Relaxed structures from a DFT study of HfF4 adsorbed on amorphous HfO2 with 6.7 OH per nm²

They can include metastable forms and reference structures, such as a clean host or a free molecule. Learned potentials proposed many of the starting structures, and made any amorphous part.

A slab (F4H14Hf29O63), relaxed in r2SCAN+rVV10 with the first 49 atoms held:
110
Lattice="11.0452 0 0 -0.3012 10.8186 0 0 0 34" pbc="T T F"
H 3.936 6.808 5
O 4.146 7.473 5.655
H 0.503 1.544 6.021
H 2.618 3.776 6.006
O 1.034 0.885 6.479
O 1.971 3.436 6.627
H 6.892 8.544 6.691
O 1.544 9.102 6.869
O 9.528 8.735 7.066
Hf 3.057 7.979 7.209
H 4.377 10.627 7.22
O 2.018 6.307 7.3
O 4.565 9.685 7.311
O 6.901 8.257 7.61
Hf -0.088 9.996 7.559
O 10.165 4.413 7.75
Hf 2.333 1.742 7.914
O 4.261 1.958 7.916
Hf 1.026 4.792 7.981
H 6.879 6.044 7.958
O 9.872 0.572 8.287
O 6.962 5.309 8.578
O 7.571 2.533 8.751
Hf 8.725 8.243 8.782
O 1.72 0.124 8.932
Hf 5.617 9.168 9.042
O 1.548 3.061 9.13
Hf 8.717 4.309 9.109
O 3.958 7.954 9.117
Hf 5.618 2.347 9.356
O 9.403 6.454 9.389
O 10.53 9.066 9.431
O 5.564 0.263 9.567
Hf 8.797 1.012 9.78
O 7.66 9.826 9.836
O 0.983 5.385 9.872
O 5.046 4.194 9.951
O 6.887 7.56 9.973
O 9.74 2.813 10.215
Hf 6.206 5.764 10.69
O 1.466 8.172 10.661
Hf 0.733 10.249 10.7
Hf -0.152 6.857 10.828
Hf 0.517 3.438 10.92
O 7.726 4.499 10.956
O 4.279 2.079 11.061
O 6.846 1.814 11.203
Hf 3.387 7.977 11.179
O 5.192 9.052 11.168
O 9.981 0.173 11.231
O 1.006 1.484 11.33
O 4.195 6.12 11.325
O 2.811 10.18 11.53
Hf 5.144 0.275 11.629
O 10.29 5.048 11.641
Hf 4.04 3.992 11.802
O 9.391 8.127 11.786
Hf 7.356 8.713 11.818
O 2.093 3.948 12.166
Hf 7.524 3.14 12.457
O 6.777 6.86 12.52
O 5.82 4.247 12.575
O 6.662 10.496 12.612
O 0.463 9.91 12.712
O 0.406 6.897 12.91
Hf 10.77 1.057 12.96
O -0.066 3.126 13.149
O 8.821 1.714 13.201
O 3.057 8.162 13.228
O 4.407 0.251 13.506
Hf 10.259 5.122 13.654
Hf 10.169 8.579 13.725
Hf 2.244 10.094 13.749
O 8.252 4.59 13.819
O 7.953 8.769 13.908
H 5.846 4.609 13.977
O 3.399 5.354 14.026
O 1.538 1.212 14.064
O 3.877 2.875 14.13
Hf 1.854 3.253 14.112
Hf 7.986 0.181 14.296
Hf 1.98 6.826 14.345
O 6.656 2.224 14.363
O 9.664 10.512 14.358
Hf 7.391 6.714 14.498
O 9.454 6.825 14.54
O 0.892 5.06 14.683
O 1.03 8.642 14.835
O 6.026 4.878 14.952
Hf 4.876 1.373 15.082
F 9.801 3.808 15.598
O 6.046 10.677 15.574
Hf 7.811 3.547 15.657
O 6.169 7.737 15.682
H 5.848 9.726 15.713
O 3.077 10.769 15.696
Hf 4.113 4.724 15.828
F 8.483 1.576 15.931
O 2.337 3.556 16.175
F 7.959 5.569 16.248
O 2.811 6.439 16.23
H 2.782 -0.001 16.448
H 5.741 7.235 16.399
O 4.857 2.796 16.618
H 1.623 4.072 16.571
H 2.984 6.934 17.035
H 5.488 2.871 17.35
O 4.965 5.659 17.382
F 7.203 3.43 17.509
H 5.79 5.347 17.768
